Relaxed surfaces of Co2MnFe (Fm-3m)

Miller indices refer to the conventional cell with roughly a = 5.7 Å. A slab's termination, or an adsorbate's site, needn't be the most stable one. Unless it was free, the lattice is the bulk crystal's, which may come from another functional.

A (110) slab (10 Co, 5 Fe and 5 Mn atoms, net moment 49.2 μB), relaxed in r2SCAN:
20
Lattice="4.0215 0 0 0 5.6873 0 0 0 22.323" pbc="T T F"
Mn 0 0 7.076
Co 2.011 1.454 7.119
Co 2.011 4.233 7.119
Fe 0 2.844 7.261
Fe 2.011 0 9.113
Co 0 1.413 9.143
Co 0 4.274 9.143
Mn 2.011 2.844 9.151
Mn 0 0 11.161
Co 2.011 1.415 11.161
Fe 0 2.844 11.161
Co 2.011 4.272 11.161
Fe 2.011 0 13.21
Co 0 1.413 13.18
Mn 2.011 2.844 13.172
Co 0 4.274 13.18
Fe 0 2.844 15.062
Mn 0 0 15.247
Co 2.011 1.454 15.204
Co 2.011 4.233 15.204

A (110) slab with O added as an adsorbate (20 Co, 10 Fe, 10 Mn and 1 O atoms, net moment 98.4 μB), relaxed in r2SCAN with the first 24 atoms held:
41
Lattice="4.0215 5.6873 0 -4.0215 5.6873 0 0 0 22.323" pbc="T T F"
Mn 0 0 5.826
Mn 0 5.687 5.826
Co -2.011 4.233 5.869
Co 2.011 4.233 5.869
Co -2.011 7.141 5.869
Co 2.011 7.141 5.869
Fe 0 2.844 6.011
Fe 0 8.531 6.011
Co 0 1.413 7.893
Mn -2.011 2.844 7.901
Mn 2.011 2.844 7.901
Co 0 4.274 7.893
Fe -2.011 5.687 7.863
Fe 2.011 5.687 7.863
Co 0 7.101 7.893
Co 0 9.961 7.893
Mn 0 0 9.911
Fe 0 2.844 9.911
Co -2.011 4.272 9.911
Co 2.011 4.272 9.911
Mn 0 5.687 9.911
Co -2.011 7.102 9.911
Co 2.011 7.102 9.911
Fe 0 8.531 9.911
Co 0.012 1.401 11.94
Mn 2.013 2.867 11.912
Co -0.008 4.285 11.941
Fe -2.009 5.687 11.887
Co -0.008 7.089 11.941
Mn 2.013 8.507 11.912
Co 0.012 9.974 11.94
Fe 2.013 5.687 11.979
Fe 0.002 2.844 13.8
Fe 0.002 8.531 13.8
Co 2.015 4.239 13.943
Co 2.015 7.136 13.943
Co -2.003 4.16 13.952
Co -2.003 7.215 13.952
Mn -3.991 5.687 14.111
Mn -0.017 5.687 14.108
O -2.034 5.687 15

A (110) slab with O added as an adsorbate (20 Co, 10 Fe, 10 Mn and 1 O atoms, net moment 98 μB), relaxed in r2SCAN with the first 24 atoms held:
41
Lattice="4.0215 5.6873 0 -4.0215 5.6873 0 0 0 22.323" pbc="T T F"
Mn 0 0 5.826
Mn 0 5.687 5.826
Co -2.011 4.233 5.869
Co 2.011 4.233 5.869
Co -2.011 7.141 5.869
Co 2.011 7.141 5.869
Fe 0 2.844 6.011
Fe 0 8.531 6.011
Co 0 1.413 7.893
Mn -2.011 2.844 7.901
Mn 2.011 2.844 7.901
Co 0 4.274 7.893
Fe -2.011 5.687 7.863
Fe 2.011 5.687 7.863
Co 0 7.101 7.893
Co 0 9.961 7.893
Mn 0 0 9.911
Fe 0 2.844 9.911
Co -2.011 4.272 9.911
Co 2.011 4.272 9.911
Mn 0 5.687 9.911
Co -2.011 7.102 9.911
Co 2.011 7.102 9.911
Fe 0 8.531 9.911
Co 0 1.418 11.921
Mn -2.007 2.841 11.92
Mn 2.007 2.841 11.92
Co 0 4.288 11.925
Co 0 7.1 11.936
Co 0 9.948 11.93
Fe -2.016 5.692 11.957
Fe 2.015 5.692 11.957
Fe 0 2.905 13.842
Fe 0 8.518 13.818
Co -2.032 4.237 13.923
Co 2.031 4.234 13.922
Mn 0 5.707 13.989
Co -2.07 7.141 13.997
Co 2.069 7.141 13.998
Mn -0.001 11.314 13.975
O -0.023 1.459 15.024

A (110) slab (20 Co, 10 Fe and 10 Mn atoms, net moment 98.3 μB), relaxed in r2SCAN with the first 24 atoms held:
40
Lattice="4.0215 5.6873 0 -4.0215 5.6873 0 0 0 22.323" pbc="T T F"
Mn 0 0 5.826
Mn 0 5.687 5.826
Co -2.011 4.233 5.869
Co 2.011 4.233 5.869
Co -2.011 7.141 5.869
Co 2.011 7.141 5.869
Fe 0 2.844 6.011
Fe 0 8.531 6.011
Co 0 1.413 7.893
Mn -2.011 2.844 7.901
Mn 2.011 2.844 7.901
Co 0 4.274 7.893
Fe -2.011 5.687 7.863
Fe 2.011 5.687 7.863
Co 0 7.101 7.893
Co 0 9.961 7.893
Mn 0 0 9.911
Fe 0 2.844 9.911
Co -2.011 4.272 9.911
Co 2.011 4.272 9.911
Mn 0 5.687 9.911
Co -2.011 7.102 9.911
Co 2.011 7.102 9.911
Fe 0 8.531 9.911
Co 0.002 1.413 11.931
Mn -2.01 2.842 11.92
Mn 2.012 2.845 11.92
Co 0 4.274 11.931
Co 0 7.1 11.931
Co 0.002 9.961 11.931
Fe -2.01 5.687 11.96
Fe 2.011 5.687 11.959
Fe 0.001 2.844 13.811
Fe 0.001 8.531 13.811
Co -2.009 4.226 13.954
Co 2.011 4.236 13.953
Mn -4.015 5.687 14.001
Mn -0.004 5.687 14
Co -2.009 7.149 13.954
Co 2.011 7.138 13.953
